Relaxed structures: I41/a NbO2(100) on I-42d AgInSe2(101)

1 cell of NbO2(100) on 2 of AgInSe2(101), with [001] along [010]; the film is strained by +2.4% and −3.0% in the plane and −0.1% along its normal. The learned potential PET-MAD placed the film on the substrate, for up to three pairs of terminations. DFT then relaxed up to 6 Å on each side of the interface, with the rest of the substrate held and the rest of the film rigid, and the same atoms of each slab alone.

The interface (Ag20In20Nb64O128Se40), relaxed in r2SCAN+rVV10:
272
Lattice="6.1283 0 0 0 13.278 0 0 0 67.2" pbc="T T F"
Se 4.744 5.175 6.766
Se 1.68 11.814 6.766
Se 1.494 2.68 7.677
Se 4.558 9.319 7.677
In 2.665 0.447 8.054
In 5.729 7.086 8.054
In 3.045 4.545 8.577
In 6.109 11.184 8.577
Se 4.777 0.036 9.427
Se 1.713 6.675 9.427
Ag 0.228 2.178 9.91
Ag 3.292 8.817 9.91
Se 4.532 3.963 10.661
Se 1.468 10.602 10.661
Ag 6.113 5.971 11.304
Ag 3.049 12.61 11.304
Se 1.532 1.38 12.062
Se 4.596 8.019 12.062
In 3.064 3.378 12.712
In 0 10.017 12.712
Se 1.565 5.392 13.392
Se 4.629 12.031 13.392
In 0 0.766 14.072
In 3.064 7.405 14.072
Se 4.596 2.764 14.722
Se 1.532 9.403 14.722
Ag 0 4.793 15.431
Ag 3.064 11.432 15.431
Se 1.5 0.167 16.11
Se 4.564 6.806 16.11
Ag 3.064 2.18 16.79
Ag 0 8.819 16.79
Se 1.532 4.209 17.498
Se 4.596 10.848 17.498
In 3.064 6.207 18.149
In 0 12.846 18.149
Se 4.629 1.581 18.828
Se 1.565 8.22 18.828
In 0 3.595 19.508
In 3.064 10.234 19.508
Se 4.596 5.593 20.159
Se 1.532 12.232 20.159
Ag 3.064 0.982 20.867
Ag 0 7.621 20.867
Se 1.5 2.995 21.547
Se 4.564 9.634 21.547
Ag 3.064 5.009 22.226
Ag 0 11.648 22.226
Se 4.596 0.398 22.935
Se 1.532 7.037 22.935
In 0 2.396 23.585
In 3.064 9.035 23.585
Se 4.629 4.41 24.265
Se 1.565 11.049 24.265
In 0 6.423 24.945
In 3.064 13.062 24.945
Se 1.532 1.782 25.595
Se 4.596 8.421 25.595
Ag 3.064 3.811 26.304
Ag 0 10.45 26.304
Se 1.5 5.824 26.983
Se 4.564 12.463 26.983
Ag 0 1.198 27.663
Ag 3.064 7.837 27.663
Se 4.639 3.251 28.34
Se 1.573 9.883 28.352
In 6.093 5.306 29.007
In 3.052 11.921 29.012
Se 1.503 0.614 29.775
Se 4.58 7.283 29.809
In 3.024 2.68 30.262
In 0.039 9.3 30.343
Se 1.647 4.778 30.941
Se 4.74 11.399 30.945
Ag 6.096 0.359 31.869
Ag 2.985 7.017 31.86
Ag 6.05 3.431 32.165
Ag 3.043 10.077 32.23
Se 4.092 1.932 32.506
Se 1.074 8.62 32.655
O 0.267 5.528 33.917
O 3.304 5.57 33.91
O 0.305 12.201 33.881
O 3.334 12.189 33.939
O 1.562 3.469 35.043
Nb 4.958 5.675 35.045
O 4.628 7.6 35.03
O 4.663 10.114 35.006
Nb 4.991 12.038 35.023
O 1.583 0.967 35.057
Nb 1.907 5.411 35.147
O 4.717 0.74 35.212
Nb 3.346 2.212 35.178
O 4.718 3.686 35.154
Nb 2.935 8.865 35.193
Nb 1.934 12.309 35.164
O 1.58 7.342 35.316
O 1.541 10.378 35.287
Nb 0.23 8.854 35.4
Nb 6.089 2.216 35.492
O 0.139 5.586 36.55
O 0.147 12.295 36.541
O 3.215 5.437 36.607
O 3.223 12.147 36.62
O 3.135 2.266 37.072
O 3.195 8.928 37.071
O 0.102 2.195 37.327
O 0.118 8.816 37.285
Nb 0.108 5.862 38.515
Nb 0.142 12.503 38.511
O 1.756 0.295 38.612
O 4.639 0.302 38.614
O 1.458 4.32 38.601
O 4.922 4.312 38.609
O 1.75 6.93 38.602
O 4.626 6.932 38.599
O 1.473 10.955 38.596
O 4.935 10.958 38.586
Nb 1.881 2.39 38.68
Nb 4.474 2.381 38.672
Nb 3.19 5.325 38.727
Nb 1.886 9.016 38.67
Nb 4.5 9.028 38.654
Nb 3.207 11.969 38.729
O 0.124 2.262 40.042
O 0.128 8.895 40.04
O 3.158 2.226 40.188
O 3.227 8.87 40.186
O 0.164 5.538 40.509
O 0.091 12.17 40.511
O 3.189 5.512 40.656
O 3.192 12.158 40.657
Nb 6.078 2.223 41.94
Nb 0.307 8.845 41.939
Nb 1.476 5.356 42.021
Nb 4.938 5.622 42.035
Nb 4.904 11.995 42.021
Nb 1.445 12.266 42.035
O 4.68 0.712 42.056
O 1.666 0.884 42.064
O 1.71 3.47 42.057
O 4.588 3.685 42.081
O 1.724 7.348 42.055
O 4.714 7.521 42.066
O 4.679 10.109 42.053
O 1.781 10.322 42.076
Nb 3.34 2.164 42.263
Nb 3.046 8.808 42.262
O 3.168 5.534 43.38
O 3.213 12.177 43.378
O 0.196 5.506 43.578
O 0.058 12.139 43.577
O 0.195 2.266 43.959
O 0.06 8.901 43.957
O 3.17 2.231 44.156
O 3.211 8.873 44.153
Nb 3.336 5.589 45.271
Nb 3.044 12.231 45.272
O 4.71 0.24 45.468
O 1.722 0.417 45.476
Nb 4.935 2.135 45.499
Nb 1.477 2.408 45.513
O 4.618 4.082 45.457
O 1.696 4.295 45.482
O 1.676 6.88 45.469
O 4.642 7.062 45.479
Nb 1.448 8.776 45.499
Nb 4.909 9.045 45.514
O 1.778 10.721 45.456
O 4.68 10.93 45.479
Nb 6.072 5.57 45.594
Nb 0.306 12.194 45.594
O 3.192 2.256 46.877
O 3.188 8.901 46.879
O 0.163 2.231 47.023
O 0.094 8.865 47.025
O 3.156 5.531 47.348
O 3.228 12.177 47.346
O 0.128 5.519 47.494
O 0.125 12.151 47.493
Nb 3.371 2.206 48.776
Nb 3.014 8.862 48.777
O 4.788 0.709 48.892
O 1.65 0.882 48.903
O 1.615 3.47 48.89
O 4.845 3.683 48.913
Nb 1.84 5.356 48.858
Nb 4.509 5.627 48.871
O 1.616 7.351 48.893
O 4.73 7.523 48.901
O 4.774 10.109 48.893
O 1.523 10.324 48.918
Nb 4.54 11.995 48.858
Nb 1.874 12.261 48.871
Nb 6.11 2.169 49.099
Nb 0.276 8.803 49.1
O 0.149 5.538 50.215
O 0.104 12.173 50.217
O 3.122 5.5 50.414
O 3.26 12.146 50.415
O 3.124 2.262 50.794
O 3.259 8.905 50.796
O 0.146 2.234 50.99
O 0.106 8.87 50.992
Nb 6.108 5.592 52.108
Nb 0.272 12.228 52.108
O 4.74 0.241 52.306
O 1.578 0.423 52.316
Nb 4.513 2.137 52.336
O 4.843 4.082 52.293
O 1.615 4.291 52.316
O 1.645 6.878 52.305
O 4.786 7.056 52.313
Nb 1.871 8.774 52.336
O 1.554 10.721 52.294
O 4.76 10.934 52.319
Nb 1.845 2.406 52.351
Nb 3.37 5.555 52.431
Nb 4.541 9.047 52.35
Nb 3.008 12.209 52.431
O 0.124 2.262 53.715
O 0.128 8.895 53.714
O 3.158 2.226 53.862
O 3.227 8.87 53.86
O 0.164 5.538 54.183
O 0.091 12.17 54.185
O 3.189 5.512 54.329
O 3.192 12.158 54.331
Nb 1.526 5.292 55.548
Nb 0.002 2.216 55.631
Nb 0.251 8.844 55.632
Nb 4.857 11.932 55.55
O 4.772 0.683 55.734
O 1.619 7.319 55.735
O 1.621 0.873 55.83
O 1.746 3.401 55.812
Nb 4.957 5.559 55.754
O 4.755 7.508 55.83
O 4.638 10.041 55.812
Nb 1.423 12.204 55.759
Nb 3.38 2.093 55.888
O 4.584 3.645 55.866
Nb 3.001 8.737 55.884
O 1.784 10.283 55.866
O 3.132 5.568 56.947
O 3.25 12.206 56.943
O 0.401 5.433 57.16
O 5.98 12.079 57.162
O 3.185 2.146 57.881
O 0.113 2.227 57.889
O 3.193 8.784 57.88
O 0.139 8.858 57.886
Nb 3.324 5.553 58.756
Nb 3.059 12.192 58.752
Nb 6.077 5.536 58.953
Nb 0.312 12.175 58.956
O 4.689 0.147 59.294
Nb 1.624 2.343 59.304
O 1.737 4.285 59.269
O 1.69 6.785 59.297
Nb 4.741 8.981 59.301
O 4.643 10.922 59.266
O 1.721 0.266 59.432
Nb 4.728 2.097 59.365
O 4.651 4.173 59.384
O 4.663 6.902 59.434
Nb 1.637 8.736 59.365
O 1.739 10.808 59.381
O 0.129 2.234 60.5
O 3.18 2.227 60.453
O 0.115 8.876 60.498
O 3.196 8.861 60.451
